Relaxed surfaces of Ca2GaZn7 (Amm2)

Miller indices refer to the conventional cell with roughly a = 6.0 Å, b = 6.2 Å, c = 10.1 Å. A slab's termination, or an adsorbate's site, needn't be the most stable one. Unless it was free, the lattice is the bulk crystal's, which may come from another functional.

A (011) slab (6 Ca, 3 Ga and 21 Zn atoms), relaxed in r2SCAN with the first 10 atoms held:
30
Lattice="5.8575 0 0 0 5.9616 0 0 0 29.9226" pbc="T T F"
Zn 2.929 5.185 12.829
Ca 0 0.378 13.539
Zn 1.469 3.379 13.836
Zn 4.388 3.379 13.836
Zn 2.929 1.335 14.127
Ga 0 4.055 15.799
Zn 1.469 1.999 16.082
Zn 4.388 1.999 16.082
Ca 2.929 5.013 16.388
Zn 0 0.2 17.094
Zn 2.929 2.341 7.904
Ca 0 3.578 8.311
Zn 1.28 0.565 8.382
Zn 4.577 0.565 8.382
Zn 2.929 4.686 8.634
Ga 0 1.378 10.511
Zn 1.521 5.281 10.707
Zn 4.336 5.281 10.707
Ca 2.929 2.328 11.116
Zn 0 3.513 11.761
Zn 2.929 1.88 18.165
Ca 0 3.064 18.8
Zn 1.404 0.118 19.219
Zn 4.454 0.118 19.219
Zn 2.929 4.016 19.416
Ga 0 0.617 21.371
Zn 1.664 4.737 21.527
Zn 4.193 4.737 21.527
Ca 2.929 1.76 21.571
Zn 0 2.986 21.961

A (011) slab (6 Ca, 3 Ga and 21 Zn atoms), relaxed in r2SCAN with the first 10 atoms held:
30
Lattice="5.8575 0 0 0 5.9616 0 0 0 29.3053" pbc="T T F"
Ga 0 1.363 12.829
Zn 1.469 5.268 13.112
Zn 4.388 5.268 13.112
Ca 2.929 2.321 13.418
Zn 0 3.469 14.123
Zn 2.929 5.185 15.178
Ca 0 0.378 15.888
Zn 1.469 3.379 16.185
Zn 4.388 3.379 16.185
Zn 2.929 1.335 16.476
Ga 0 4.987 7.716
Zn 1.644 3.14 7.94
Zn 4.213 3.14 7.94
Ca 2.929 0.058 8.043
Zn 0 1.281 8.651
Zn 2.929 2.443 10.023
Ca 0 3.652 10.74
Zn 1.359 0.642 10.788
Zn 4.498 0.642 10.788
Zn 2.929 4.667 11.096
Ga 0 4 18.226
Zn 1.587 2.05 18.497
Zn 4.27 2.05 18.497
Ca 2.929 5.025 18.618
Zn 0 0.279 19.268
Zn 2.929 1.614 20.669
Ca 0 2.818 21.213
Zn 1.296 5.746 21.43
Zn 4.561 5.746 21.43
Zn 2.929 3.876 21.617

A (101) slab (10 Ca, 5 Ga and 35 Zn atoms), relaxed in r2SCAN with the first 14 atoms held:
50
Lattice="6.2435 0 0 0 11.7257 0 0 0 26.6996" pbc="T T F"
Zn 3.122 7.243 11.286
Zn 3.122 0.872 11.578
Zn 0 4.99 12.584
Ga 0 10.34 12.881
Zn 1.804 6.595 13.344
Zn 4.44 6.595 13.344
Ca 3.122 9.679 13.262
Zn 1.318 0.737 13.352
Zn 4.925 0.737 13.352
Ca 3.122 3.503 13.442
Zn 0 2.843 13.823
Zn 0 8.198 14.115
Zn 3.122 0.591 15.121
Ga 3.122 5.94 15.418
Zn 0 2.25 7.745
Ga 0 7.614 7.741
Ca 3.122 6.814 8.166
Zn 1.89 3.768 8.277
Zn 4.353 3.768 8.277
Zn 1.362 9.604 8.311
Zn 4.881 9.604 8.311
Ca 3.122 0.669 8.386
Zn 0 11.688 8.62
Zn 0 5.353 8.688
Zn 3.122 9.4 10.058
Ga 3.122 3.042 10.423
Zn 1.728 5.185 10.688
Zn 4.516 5.185 10.688
Ca 0 2.359 10.786
Zn 1.298 11.034 10.761
Zn 4.945 11.034 10.761
Ca 0 7.903 10.933
Ca 0 5.272 15.773
Zn 1.28 2.142 15.937
Zn 4.964 2.142 15.937
Ca 0 10.845 15.886
Zn 1.717 8 16.004
Zn 4.526 8 16.004
Zn 3.122 10.138 16.28
Zn 3.122 3.77 16.629
Zn 0 7.855 17.983
Ga 0 1.443 18.152
Ca 3.122 0.758 18.31
Zn 1.38 3.529 18.393
Zn 4.864 3.529 18.393
Zn 1.906 9.371 18.382
Zn 4.337 9.371 18.382
Ca 3.122 6.355 18.461
Zn 0 5.572 18.823
Zn 0 10.834 18.897

A (100) slab (12 Ca, 6 Ga and 42 Zn atoms), relaxed in r2SCAN with the first 24 atoms held:
60
Lattice="6.2435 0 0 0 10.1579 0 0 0 32.5925" pbc="T T F"
Zn 1.318 0.004 13.367
Zn 4.925 0.004 13.367
Zn 1.804 5.083 13.367
Zn 4.44 5.083 13.367
Zn 0 1.593 14.827
Ca 3.122 2.355 14.827
Zn 0 4.072 14.827
Zn 3.122 6.672 14.827
Ca 0 7.434 14.827
Zn 3.122 9.151 14.827
Zn 1.318 0.004 16.286
Zn 4.925 0.004 16.286
Zn 1.804 5.083 16.286
Zn 4.44 5.083 16.286
Zn 3.122 1.007 17.756
Ca 0 2.716 17.756
Ga 3.122 3.479 17.756
Zn 0 6.086 17.756
Ca 3.122 7.795 17.756
Ga 0 8.558 17.756
Zn 1.318 0.004 19.225
Zn 4.925 0.004 19.225
Zn 1.804 5.083 19.225
Zn 4.44 5.083 19.225
Zn 1.273 10.109 7.656
Zn 4.97 10.109 7.656
Zn 3.122 9.006 8.796
Zn 0 1.663 8.919
Ca 3.122 2.411 8.994
Zn 0 4.076 9.011
Zn 3.122 6.571 9.002
Ca 0 7.389 9.036
Zn 1.777 5.043 10.423
Zn 4.466 5.043 10.423
Zn 1.366 10.113 10.411
Zn 4.877 10.113 10.411
Zn 3.122 1.005 11.899
Ca 0 2.655 11.905
Ga 3.122 3.473 11.898
Zn 0 6.095 11.921
Ca 3.122 7.791 11.894
Ga 0 8.561 11.91
Zn 3.122 9.074 20.61
Zn 0 1.631 20.655
Ca 3.122 2.466 20.706
Zn 3.122 6.625 20.705
Ca 0 7.418 20.669
Zn 0 4.085 20.781
Zn 1.333 10.099 22.004
Zn 4.911 10.099 22.004
Zn 1.776 5.153 22.262
Zn 4.467 5.153 22.262
Zn 3.122 0.984 23.442
Ca 3.122 7.859 23.593
Ca 0 2.208 23.708
Zn 0 6.625 23.681
Ga 3.122 3.439 23.87
Ga 0 9.076 23.872
Zn 1.273 4.805 24.806
Zn 4.97 4.805 24.806

A (110) slab (12 Ca, 6 Ga and 42 Zn atoms), relaxed in r2SCAN:
60
Lattice="8.5611 0 0 0 10.1579 0 0 0 26.0389" pbc="T T F"
Zn 2.553 0.093 7.501
Ga 4.639 1.45 7.508
Zn 0.352 3.498 7.602
Zn 4.534 3.97 7.612
Zn 0.22 0.998 7.656
Zn 6.831 4.999 7.65
Ca 4.527 7.455 7.79
Ca 0.222 7.828 7.811
Zn 2.334 5.073 7.907
Zn 6.564 10.091 7.932
Zn 0.296 5.14 9.583
Zn 4.623 0.018 9.711
Ca 2.293 2.374 9.8
Ca 6.536 2.691 9.824
Ga 2.293 6.735 9.809
Zn 2.316 9.186 9.81
Zn 6.562 6.099 9.909
Zn 6.553 8.533 9.875
Zn 4.28 5.071 9.963
Zn 8.541 10.126 10.017
Zn 2.325 5.092 11.73
Zn 6.578 0.01 11.797
Ga 0.005 1.629 11.916
Zn 4.282 3.509 11.942
Zn 0.009 4.096 11.896
Zn 4.274 1.042 11.997
Ca 0.013 7.449 11.995
Ca 4.276 7.801 12.008
Zn 1.979 0.007 12.121
Zn 6.257 5.069 12.185
Zn 4.305 5.086 13.917
Zn 0.027 10.148 13.854
Ca 6.272 2.37 14.044
Ca 2.009 2.722 14.031
Zn 2.011 6.121 14.042
Ga 6.279 6.708 14.123
Zn 2.003 8.588 14.097
Zn 6.275 9.175 14.143
Zn 8.267 5.089 14.242
Zn 3.959 0.013 14.309
Zn 6.304 5.047 16.022
Zn 8.283 1.02 16.13
Zn 2.004 10.15 16.076
Ga 3.991 1.656 16.23
Zn 8.293 3.454 16.164
Zn 3.969 4.108 16.228
Ca 3.992 7.452 16.239
Ca 8.309 7.77 16.215
Zn 1.662 5.097 16.328
Zn 5.988 0.061 16.455
Zn 8.282 5.012 18.107
Zn 3.95 10.152 18.132
Ca 1.757 2.376 18.249
Ca 6.062 2.749 18.228
Zn 6.065 6.077 18.383
Zn 5.932 8.577 18.437
Zn 1.751 9.049 18.427
Zn 8.014 10.078 18.389
Zn 3.732 5.172 18.538
Ga 1.645 6.529 18.531

A (113) slab (10 Ca, 5 Ga and 35 Zn atoms), relaxed in r2SCAN with the first 14 atoms held:
50
Lattice="8.5611 0 0 -1.731 8.1765 0 0 0 27.1671" pbc="T T F"
Zn -0.044 1.549 11.495
Zn 4.597 1.804 11.697
Zn 6.52 3.217 12.817
Zn 2.587 3.483 13.028
Zn 2.549 6.011 13.004
Ca 2.277 0.206 13.45
Zn 6.83 5.647 13.463
Zn 0.273 2.722 13.715
Ca 4.826 8.158 13.733
Zn 4.509 4.897 14.148
Ga 4.553 2.354 14.179
Zn 0.59 5.151 14.35
Zn 2.512 6.565 15.471
Zn -1.421 6.831 15.681
Zn 4.331 4.801 7.801
Zn 0.374 7.478 7.831
Zn 0.228 4.948 7.872
Zn 4.611 7.276 8.209
Ca 0.021 1.638 8.258
Zn 6.57 4.07 8.371
Ca 4.333 1.498 8.512
Ga 2.243 3.755 8.591
Zn 2.363 6.335 8.663
Zn 6.864 6.53 8.861
Zn 0.227 8.14 10.242
Zn 6.528 0.186 10.445
Zn 6.57 2.688 10.366
Zn 2.283 2.416 10.741
Ca 4.529 4.993 10.885
Zn 2.512 7.484 11.013
Ca 0.322 4.853 11.09
Ga 6.787 7.14 11.41
Zn 0.301 1.206 15.694
Ca 6.795 3.522 16.109
Zn 4.576 0.875 16.198
Ca 2.543 3.365 16.298
Zn 4.818 6.009 16.414
Zn 2.261 0.025 16.741
Ga 0.543 5.679 16.84
Zn 6.896 0.266 16.926
Zn 0.19 1.795 18.201
Zn 4.888 4.593 18.456
Zn 4.748 2.039 18.58
Ca 2.774 6.904 18.706
Zn 0.557 4.245 18.841
Zn 2.454 1.216 18.915
Ca 7.072 6.726 18.909
Zn 6.878 3.395 19.327
Ga 6.735 0.84 19.424
Zn 2.845 3.667 19.432

A (010) slab (8 Ca, 4 Ga and 28 Zn atoms), relaxed in r2SCAN:
40
Lattice="5.8575 0 0 0 10.1579 0 0 0 27.0216" pbc="T T F"
Zn 1.622 0.054 7.494
Zn 4.235 0.054 7.494
Ga 0 1.64 8.476
Zn 2.929 8.496 8.681
Zn 0 4.059 8.908
Zn 2.929 6.074 8.95
Ca 0 7.402 8.929
Ca 2.929 2.754 8.963
Zn 1.413 10.145 10.083
Zn 4.444 10.145 10.083
Zn 1.443 5.058 10.66
Zn 4.414 5.058 10.66
Zn 2.929 1.003 11.883
Ca 0 2.312 11.918
Ca 2.929 7.848 11.9
Zn 0 9.154 11.934
Zn 2.929 3.468 11.98
Ga 0 6.697 12
Zn 1.493 5.08 13.299
Zn 4.365 5.08 13.299
Zn 1.493 0.001 13.723
Zn 4.365 0.001 13.723
Ga 0 1.618 15.021
Zn 2.929 8.547 15.041
Ca 2.929 2.769 15.122
Zn 0 4.075 15.088
Zn 2.929 6.082 15.138
Ca 0 7.391 15.104
Zn 1.443 10.137 16.362
Zn 4.414 10.137 16.362
Zn 1.413 5.066 16.939
Zn 4.444 5.066 16.939
Zn 2.929 0.995 18.072
Ca 0 2.323 18.092
Ca 2.929 7.833 18.059
Zn 0 9.138 18.113
Zn 2.929 3.417 18.34
Ga 0 6.719 18.546
Zn 1.622 5.133 19.528
Zn 4.235 5.133 19.528
